Relaxed structures: R-3m NaTmS2(0001) on P42/mnm TiO2(110)

6 cells of NaTmS2(0001) on 4 of TiO2(110), with [1-100] along [1-10]; the film is strained by +1.2% and −3.9% in the plane and +1.2% along its normal. The learned potential PET-MAD placed the film on the substrate, for up to three pairs of terminations. DFT then relaxed up to 6 Å on each side of the interface, with the rest of the substrate held and the rest of the film rigid, and the same atoms of each slab alone.

The interface (18 Na, 96 O, 36 S, 48 Ti and 18 Tm atoms), relaxed in r2SCAN+rVV10:
216
Lattice="0 6.4877 0 -11.8296 0 0 0 0 53.76" pbc="T T F"
O -11.819 6.484 6.746
O -8.862 6.484 6.746
O -5.905 6.484 6.746
O -2.947 6.484 6.746
Ti -10.333 0.003 7.808
Ti -7.375 0.003 7.808
Ti -4.418 0.003 7.808
Ti -1.461 0.003 7.808
O -10.346 2.026 7.874
O -7.389 2.026 7.874
O -4.431 2.026 7.874
O -1.474 2.026 7.874
O -10.345 4.46 7.88
O -7.387 4.46 7.88
O -4.43 4.46 7.88
O -1.473 4.46 7.88
Ti -11.826 3.245 8.201
Ti -8.869 3.245 8.201
Ti -5.911 3.245 8.201
Ti -2.954 3.245 8.201
O -8.872 0.003 9.284
O -5.915 0.003 9.284
O -2.957 0.003 9.284
O 0 0.003 9.284
O -8.872 3.242 9.998
O -5.915 3.242 9.998
O -2.957 3.242 9.998
O 0 3.242 9.998
Ti -11.818 6.487 11.136
Ti -8.861 6.487 11.136
Ti -5.903 6.487 11.136
Ti -2.946 6.487 11.136
O -10.351 1.298 11.245
O -7.394 1.298 11.245
O -4.436 1.298 11.245
O -1.479 1.298 11.245
O -10.352 5.187 11.245
O -7.394 5.187 11.245
O -4.437 5.187 11.245
O -1.48 5.187 11.245
Ti -10.351 3.243 11.357
Ti -7.394 3.243 11.357
Ti -4.437 3.243 11.357
Ti -1.479 3.243 11.357
O -8.872 3.244 12.533
O -5.915 3.244 12.533
O -2.957 3.244 12.533
O 0 3.244 12.533
O -8.872 0 13.237
O -5.915 0 13.237
O -2.957 0 13.237
O 0 0 13.237
Ti -10.351 0 14.507
Ti -7.394 0 14.507
Ti -4.436 0 14.507
Ti -1.479 0 14.507
O -10.351 1.974 14.507
O -7.394 1.974 14.507
O -4.436 1.974 14.507
O -1.479 1.974 14.507
Ti -8.872 3.244 14.507
Ti -5.915 3.244 14.507
Ti -2.957 3.244 14.507
Ti 0 3.244 14.507
O -10.351 4.514 14.507
O -7.394 4.514 14.507
O -4.436 4.514 14.507
O -1.479 4.514 14.507
O -8.872 0 15.776
O -5.915 0 15.776
O -2.957 0 15.776
O 0 0 15.776
O -8.872 3.244 16.48
O -5.915 3.244 16.48
O -2.957 3.244 16.48
O 0 3.244 16.48
Ti -8.872 0 17.75
Ti -5.915 0 17.75
Ti -2.957 0 17.75
Ti 0 0 17.75
O -10.351 1.27 17.75
O -7.394 1.27 17.75
O -4.436 1.27 17.75
O -1.479 1.27 17.75
Ti -10.351 3.244 17.75
Ti -7.394 3.244 17.75
Ti -4.436 3.244 17.75
Ti -1.479 3.244 17.75
O -10.351 5.218 17.75
O -7.394 5.218 17.75
O -4.436 5.218 17.75
O -1.479 5.218 17.75
O -8.872 3.244 19.02
O -5.915 3.244 19.02
O -2.957 3.244 19.02
O 0 3.244 19.02
O -8.872 0 19.724
O -5.915 0 19.724
O -2.957 0 19.724
O 0 0 19.724
Ti -10.351 6.477 20.918
Ti -7.394 6.481 20.918
Ti -4.437 6.483 20.917
Ti -1.479 6.479 20.917
O -10.351 1.953 21.006
O -7.396 1.954 21.007
O -4.436 1.953 21.009
O -1.475 1.953 21.007
O -10.351 4.536 21.001
O -7.397 4.536 21.003
O -4.436 4.537 21.006
O -1.476 4.537 21.003
Ti -8.87 3.239 21.058
Ti -5.914 3.243 21.084
Ti -2.959 3.241 21.083
Ti -0.002 3.237 21.058
O -5.916 0.001 22.288
O -2.956 0.001 22.288
O -8.873 6.486 22.287
O 0 6.485 22.287
O -8.872 3.253 22.968
O -5.917 3.251 22.968
O -2.955 3.252 22.968
O 0 3.254 22.968
Ti -8.872 0.003 24.084
Ti -5.915 0.008 24.085
Ti -2.958 0.008 24.085
Ti 0 0.003 24.084
O -10.351 1.229 24.392
O -7.397 1.23 24.398
O -4.436 1.231 24.397
O -1.476 1.23 24.397
Ti -10.353 3.244 24.36
Ti -7.417 3.248 24.393
Ti -1.457 3.248 24.392
Ti -4.436 3.251 24.399
O -10.351 5.273 24.409
O -7.394 5.273 24.409
O -4.436 5.274 24.404
O -1.478 5.274 24.41
O -11.814 3.251 25.51
O -8.889 3.251 25.51
O -5.923 3.252 25.491
O -2.95 3.252 25.491
Na -10.337 3.376 27.526
Na -6.414 3.39 27.666
Na -2.423 3.39 27.662
S -10.334 1.203 29.202
S -6.392 1.19 29.217
S -2.447 1.191 29.217
S -8.373 4.457 29.197
S -4.419 4.454 29.204
S -0.466 4.457 29.197
Tm -8.367 2.238 30.687
Tm -4.419 2.235 30.694
Tm -0.472 2.239 30.688
Tm -10.334 5.515 30.684
Tm -6.394 5.51 30.694
Tm -2.444 5.51 30.694
S -8.365 0.058 32.229
S -4.42 0.054 32.231
S -0.474 0.059 32.229
S -10.334 3.316 32.221
S -6.394 3.311 32.222
S -2.446 3.312 32.222
Na -10.334 1.117 34.02
Na -6.391 1.117 34.02
Na -2.448 1.117 34.02
Na -8.363 4.361 34.02
Na -4.42 4.361 34.02
Na -0.476 4.361 34.02
S -8.363 2.223 35.822
S -4.42 2.223 35.822
S -0.477 2.223 35.822
S -10.335 5.467 35.822
S -6.391 5.467 35.822
S -2.448 5.467 35.822
Tm -8.363 0.036 37.335
Tm -4.42 0.036 37.335
Tm -0.476 0.036 37.335
Tm -10.334 3.28 37.335
Tm -6.391 3.28 37.335
Tm -2.448 3.28 37.335
S -10.335 1.092 38.847
S -6.391 1.092 38.847
S -2.448 1.092 38.847
S -8.363 4.336 38.847
S -4.42 4.336 38.847
S -0.476 4.336 38.847
Na -8.363 2.198 40.649
Na -4.42 2.198 40.649
Na -0.476 2.198 40.649
Na -10.334 5.442 40.649
Na -6.391 5.442 40.649
Na -2.448 5.442 40.649
S -8.364 0.034 42.434
S -4.421 0.034 42.434
S -0.478 0.034 42.434
S -10.336 3.256 42.446
S -6.393 3.256 42.446
S -2.45 3.256 42.446
Tm -10.339 1.054 44.002
Tm -6.395 1.054 44.002
Tm -2.452 1.054 44.002
Tm -8.368 4.332 43.994
Tm -4.425 4.332 43.994
Tm -0.481 4.332 43.994
S -10.335 5.383 45.542
S -6.392 5.383 45.542
S -2.449 5.383 45.542
S -8.364 2.112 45.575
S -4.421 2.112 45.575
S -0.477 2.112 45.575
Na -10.337 3.185 46.97
Na -6.394 3.185 46.97
Na -2.45 3.185 46.97

The strained slab of R-3m NaTmS2(0001) alone (18 Na, 36 S and 18 Tm atoms), relaxed in r2SCAN+rVV10:
72
Lattice="0 6.4877 0 -11.8296 0 0 0 0 33.6" pbc="T T F"
Na -10.331 3.397 7.246
Na -6.388 3.397 7.246
Na -2.445 3.397 7.246
S -8.36 4.47 8.639
S -4.416 4.47 8.639
S -0.473 4.47 8.639
S -10.331 1.194 8.67
S -6.388 1.194 8.67
S -2.445 1.194 8.67
Tm -8.36 2.243 10.166
Tm -4.416 2.243 10.166
Tm -0.473 2.243 10.166
Tm -10.331 5.527 10.172
Tm -6.388 5.527 10.172
Tm -2.445 5.527 10.172
S -8.36 0.062 11.684
S -4.417 0.062 11.684
S -0.473 0.062 11.684
S -10.332 3.325 11.675
S -6.388 3.325 11.675
S -2.445 3.325 11.675
Na -10.333 1.13 13.485
Na -6.39 1.13 13.485
Na -2.447 1.13 13.485
Na -8.361 4.374 13.485
Na -4.418 4.374 13.485
Na -0.475 4.374 13.485
S -8.362 2.236 15.287
S -4.418 2.236 15.287
S -0.475 2.236 15.287
S -10.333 5.479 15.287
S -6.39 5.479 15.287
S -2.447 5.479 15.287
Tm -8.361 0.049 16.8
Tm -4.418 0.049 16.8
Tm -0.475 0.049 16.8
Tm -10.333 3.292 16.8
Tm -6.39 3.292 16.8
Tm -2.447 3.292 16.8
S -10.333 1.105 18.313
S -6.39 1.105 18.313
S -2.447 1.105 18.313
S -8.362 4.349 18.313
S -4.418 4.349 18.313
S -0.475 4.349 18.313
Na -8.361 2.211 20.114
Na -4.418 2.211 20.114
Na -0.475 2.211 20.114
Na -10.333 5.455 20.114
Na -6.39 5.455 20.114
Na -2.447 5.455 20.114
S -8.363 0.047 21.9
S -4.42 0.047 21.9
S -0.477 0.047 21.9
S -10.335 3.269 21.911
S -6.391 3.269 21.911
S -2.448 3.269 21.911
Tm -10.337 1.066 23.467
Tm -6.394 1.066 23.467
Tm -2.451 1.066 23.467
Tm -8.366 4.345 23.459
Tm -4.423 4.345 23.459
Tm -0.48 4.345 23.459
S -8.363 2.125 25.041
S -4.419 2.125 25.041
S -0.476 2.125 25.041
S -10.334 5.396 25.008
S -6.391 5.396 25.008
S -2.448 5.396 25.008
Na -10.335 3.198 26.435
Na -6.392 3.198 26.435
Na -2.449 3.198 26.435
